Relaxed structures: Cmc21 Ge2ON2(110) on F-43m SiGe(110)

3 cells of Ge2ON2(110) on 4 of SiGe(110), with [1-10] along [001]; the film is strained by +2.1% and +1.2% in the plane and −0.6% along its normal. The learned potential PET-MAD placed the film on the substrate, for up to three pairs of terminations. DFT then relaxed up to 6 Å on each side of the interface, with the rest of the substrate held and the rest of the film rigid, and the same atoms of each slab alone.

The interface (96 Ge, 8 H, 48 N, 24 O and 48 Si atoms), relaxed in r2SCAN+rVV10:
224
Lattice="0 5.5305 0 -15.6426 0 0 0 0 56" pbc="T T F"
H -15.629 0.519 6.984
H -11.718 0.519 6.984
H -7.807 0.519 6.984
H -3.897 0.519 6.984
H -13.681 3.64 6.954
H -9.77 3.64 6.954
H -5.859 3.64 6.954
H -1.949 3.64 6.954
Si -15.635 1.399 8.191
Si -11.725 1.399 8.191
Si -7.814 1.399 8.191
Si -3.903 1.399 8.191
Ge -13.68 2.748 8.206
Ge -9.769 2.748 8.206
Ge -5.858 2.748 8.206
Ge -1.948 2.748 8.206
Ge -15.635 0.002 10.126
Ge -11.725 0.002 10.126
Ge -7.814 0.002 10.126
Ge -3.903 0.002 10.126
Si -13.681 4.153 10.125
Si -9.771 4.153 10.125
Si -5.86 4.153 10.125
Si -1.95 4.153 10.125
Si -15.64 1.384 12.079
Si -11.729 1.384 12.079
Si -7.819 1.384 12.079
Si -3.908 1.384 12.079
Ge -13.683 2.767 12.081
Ge -9.773 2.767 12.081
Ge -5.862 2.767 12.081
Ge -1.952 2.767 12.081
Ge -11.732 0 14.034
Ge -7.821 0 14.034
Ge -3.911 0 14.034
Ge 0 0 14.034
Si -13.687 4.148 14.034
Si -9.777 4.148 14.034
Si -5.866 4.148 14.034
Si -1.955 4.148 14.034
Si -11.732 1.383 15.99
Si -7.821 1.383 15.99
Si -3.911 1.383 15.99
Si 0 1.383 15.99
Ge -13.687 2.765 15.99
Ge -9.777 2.765 15.99
Ge -5.866 2.765 15.99
Ge -1.955 2.765 15.99
Ge -11.732 0 17.945
Ge -7.821 0 17.945
Ge -3.911 0 17.945
Ge 0 0 17.945
Si -13.687 4.148 17.945
Si -9.777 4.148 17.945
Si -5.866 4.148 17.945
Si -1.955 4.148 17.945
Si -11.732 1.383 19.9
Si -7.821 1.383 19.9
Si -3.911 1.383 19.9
Si 0 1.383 19.9
Ge -13.687 2.765 19.9
Ge -9.777 2.765 19.9
Ge -5.866 2.765 19.9
Ge -1.955 2.765 19.9
Ge -11.732 0 21.856
Ge -7.821 0 21.856
Ge -3.911 0 21.856
Ge 0 0 21.856
Si -13.687 4.148 21.856
Si -9.777 4.148 21.856
Si -5.866 4.148 21.856
Si -1.955 4.148 21.856
Si -11.732 1.383 23.811
Si -7.821 1.383 23.811
Si -3.911 1.383 23.811
Si 0 1.383 23.811
Ge -13.687 2.765 23.811
Ge -9.777 2.765 23.811
Ge -5.866 2.765 23.811
Ge -1.955 2.765 23.811
Si -1.995 4.202 25.655
Ge -15.634 5.488 25.713
Ge -3.973 5.506 25.713
Ge -11.706 0.033 25.838
Si -9.762 4.128 25.834
Si -5.907 4.115 25.783
Si -13.655 4.166 25.779
Ge -7.826 0.04 25.858
Ge -2.066 2.706 27.438
Si -0.043 1.495 27.558
Si -3.928 1.259 27.694
Ge -13.715 2.801 27.743
Ge -5.796 2.76 27.763
Si -11.766 1.417 27.865
Si -7.767 1.375 27.937
Ge -9.747 2.788 27.871
Ge -0.117 5.362 29.179
Si -2.12 4.135 29.296
Si -5.346 4.178 29.677
Ge -7.569 5.31 29.832
Ge -11.943 5.414 29.772
Ge -3.723 0.356 29.908
Si -13.985 3.927 29.886
Si -9.798 4.161 29.89
Ge -6.933 2.551 31.107
Ge -1.232 2.86 31.131
N -5.088 3.171 31.097
Ge -11.973 2.653 31.167
N -10.118 3.087 31.238
N -14.977 3.176 31.171
O -7.168 0.635 31.6
O -12.027 0.754 31.565
O -1.33 1.125 31.612
N -2.161 3.862 32.449
Ge -4.026 3.611 32.566
N -7.474 3.522 32.68
N -12.564 3.621 32.72
Ge -9.287 3.486 32.833
Ge -14.39 3.583 32.861
Ge -1.357 5.448 32.945
Ge -6.665 5.127 33.035
Ge -11.797 5.23 33.067
N -10.015 5.088 33.348
N -4.852 5.102 33.286
N -15.213 5.157 33.313
O -4.379 2.379 33.774
O -9.8 2.32 34.026
O -14.94 2.41 34.032
Ge -4.019 0.786 34.395
N -12.619 0.517 34.476
N -7.415 0.455 34.476
N -2.197 0.514 34.466
Ge -9.219 0.733 34.485
Ge -14.435 0.788 34.474
Ge -11.823 0.26 36.114
Ge -6.609 0.26 36.114
Ge -1.395 0.26 36.114
N -10.017 0.547 36.118
N -15.23 0.572 36.104
N -4.813 0.646 36.058
O -12.16 4.113 36.522
O -6.946 4.113 36.522
O -1.732 4.113 36.522
N -12.63 1.391 37.314
N -7.415 1.391 37.314
N -2.201 1.391 37.314
Ge -14.43 1.206 37.615
Ge -9.216 1.206 37.615
Ge -4.002 1.206 37.615
Ge -11.822 2.965 37.813
Ge -6.608 2.965 37.813
Ge -1.394 2.965 37.813
N -15.236 2.781 38.114
N -10.022 2.781 38.114
N -4.808 2.781 38.114
O -14.768 0.059 38.904
O -9.554 0.059 38.904
O -4.34 0.059 38.904
N -12.632 3.563 39.345
N -7.418 3.563 39.345
N -2.203 3.563 39.345
Ge -14.431 3.912 39.314
Ge -9.216 3.912 39.314
Ge -4.002 3.912 39.314
N -15.239 3.666 40.942
N -10.024 3.666 40.942
N -4.81 3.666 40.942
Ge -11.823 3.316 40.974
Ge -6.609 3.316 40.974
Ge -1.395 3.316 40.974
O -12.16 1.638 41.383
O -6.946 1.638 41.383
O -1.732 1.638 41.383
N -12.63 4.447 42.174
N -7.415 4.447 42.174
N -2.201 4.447 42.174
Ge -14.43 4.262 42.475
Ge -9.216 4.262 42.475
Ge -4.002 4.262 42.475
Ge -11.822 0.491 42.673
Ge -6.608 0.491 42.673
Ge -1.394 0.491 42.673
N -15.236 0.306 42.975
N -10.022 0.306 42.975
N -4.808 0.306 42.975
O -14.768 3.115 43.765
O -9.554 3.115 43.765
O -4.34 3.115 43.765
N -12.632 1.088 44.206
N -7.418 1.088 44.206
N -2.203 1.088 44.206
Ge -14.431 1.437 44.174
Ge -9.216 1.437 44.174
Ge -4.002 1.437 44.174
Ge -11.829 0.801 45.831
Ge -6.615 0.801 45.831
Ge -1.401 0.801 45.831
N -15.24 1.17 45.801
N -10.026 1.17 45.801
N -4.812 1.17 45.801
O -12.128 4.632 46.162
O -6.914 4.632 46.162
O -1.7 4.632 46.162
N -12.636 1.935 47.043
N -7.422 1.935 47.043
N -2.208 1.935 47.043
Ge -14.441 1.793 47.319
Ge -9.226 1.793 47.319
Ge -4.012 1.793 47.319
Ge -11.86 3.55 47.564
Ge -6.645 3.55 47.564
Ge -1.431 3.55 47.564
N -15.261 3.348 47.831
N -10.047 3.348 47.831
N -4.832 3.348 47.831
O -14.932 0.641 48.603
O -9.718 0.641 48.603
O -4.503 0.641 48.603
Ge -14.229 4.588 48.589
Ge -9.014 4.588 48.589
Ge -3.8 4.588 48.589
N -12.603 4.261 49.029
N -7.388 4.261 49.029
N -2.174 4.261 49.029

The strained slab of Cmc21 Ge2ON2(110) alone (48 Ge, 48 N and 24 O atoms), relaxed in r2SCAN+rVV10:
120
Lattice="0 5.5305 0 -15.6426 0 0 0 0 32" pbc="T T F"
N -15.214 2.91 7.108
N -10 2.91 7.108
N -4.786 2.91 7.108
Ge -11.632 2.597 7.548
Ge -6.418 2.597 7.548
Ge -1.204 2.597 7.548
O -12.364 1.027 7.555
O -7.15 1.027 7.555
O -1.936 1.027 7.555
N -12.672 3.849 8.298
N -7.458 3.849 8.298
N -2.244 3.849 8.298
Ge -14.482 3.642 8.568
Ge -9.268 3.642 8.568
Ge -4.054 3.642 8.568
Ge -11.851 5.398 8.823
Ge -6.637 5.398 8.823
Ge -1.423 5.398 8.823
N -15.261 5.259 9.091
N -10.047 5.259 9.091
N -4.832 5.259 9.091
O -14.752 2.564 9.974
O -9.537 2.564 9.974
O -4.323 2.564 9.974
N -12.651 0.485 10.342
N -7.436 0.485 10.342
N -2.222 0.485 10.342
Ge -14.454 0.863 10.307
Ge -9.24 0.863 10.307
Ge -4.026 0.863 10.307
N -15.255 0.581 11.936
N -10.041 0.581 11.936
N -4.827 0.581 11.936
Ge -11.84 0.232 11.969
Ge -6.626 0.232 11.969
Ge -1.412 0.232 11.969
O -12.178 4.085 12.377
O -6.963 4.085 12.377
O -1.749 4.085 12.377
N -12.647 1.364 13.169
N -7.433 1.364 13.169
N -2.219 1.364 13.169
Ge -14.448 1.178 13.47
Ge -9.233 1.178 13.47
Ge -4.019 1.178 13.47
Ge -11.84 2.937 13.668
Ge -6.626 2.937 13.668
Ge -1.411 2.937 13.668
N -15.253 2.753 13.969
N -10.039 2.753 13.969
N -4.825 2.753 13.969
O -14.786 0.031 14.759
O -9.572 0.031 14.759
O -4.357 0.031 14.759
N -12.649 3.535 15.201
N -7.435 3.535 15.201
N -2.221 3.535 15.201
Ge -14.448 3.884 15.169
Ge -9.234 3.884 15.169
Ge -4.02 3.884 15.169
Ge -11.84 3.288 16.829
Ge -6.626 3.288 16.829
Ge -1.412 3.288 16.829
N -15.256 3.638 16.797
N -10.042 3.638 16.797
N -4.828 3.638 16.797
O -12.178 1.61 17.238
O -6.963 1.61 17.238
O -1.749 1.61 17.238
N -12.647 4.419 18.03
N -7.433 4.419 18.03
N -2.219 4.419 18.03
Ge -14.448 4.234 18.331
Ge -9.233 4.234 18.331
Ge -4.019 4.234 18.331
Ge -11.84 0.463 18.528
Ge -6.626 0.463 18.528
Ge -1.411 0.463 18.528
N -15.253 0.278 18.83
N -10.039 0.278 18.83
N -4.825 0.278 18.83
O -14.786 3.087 19.62
O -9.572 3.087 19.62
O -4.357 3.087 19.62
Ge -14.448 1.409 20.03
Ge -9.234 1.409 20.03
Ge -4.02 1.409 20.03
N -12.649 1.06 20.061
N -7.435 1.06 20.061
N -2.221 1.06 20.061
Ge -11.847 0.773 21.686
Ge -6.633 0.773 21.686
Ge -1.418 0.773 21.686
N -15.258 1.143 21.656
N -10.044 1.143 21.656
N -4.829 1.143 21.656
O -12.145 4.604 22.018
O -6.931 4.604 22.018
O -1.717 4.604 22.018
N -12.654 1.907 22.898
N -7.439 1.907 22.898
N -2.225 1.907 22.898
Ge -14.458 1.765 23.175
Ge -9.244 1.765 23.175
Ge -4.03 1.765 23.175
Ge -11.877 3.522 23.419
Ge -6.663 3.522 23.419
Ge -1.448 3.522 23.419
N -15.278 3.32 23.687
N -10.064 3.32 23.687
N -4.85 3.32 23.687
Ge -14.246 4.56 24.445
Ge -9.032 4.56 24.445
Ge -3.818 4.56 24.445
O -14.949 0.613 24.458
O -9.735 0.613 24.458
O -4.521 0.613 24.458
N -12.62 4.233 24.884
N -7.406 4.233 24.884
N -2.192 4.233 24.884
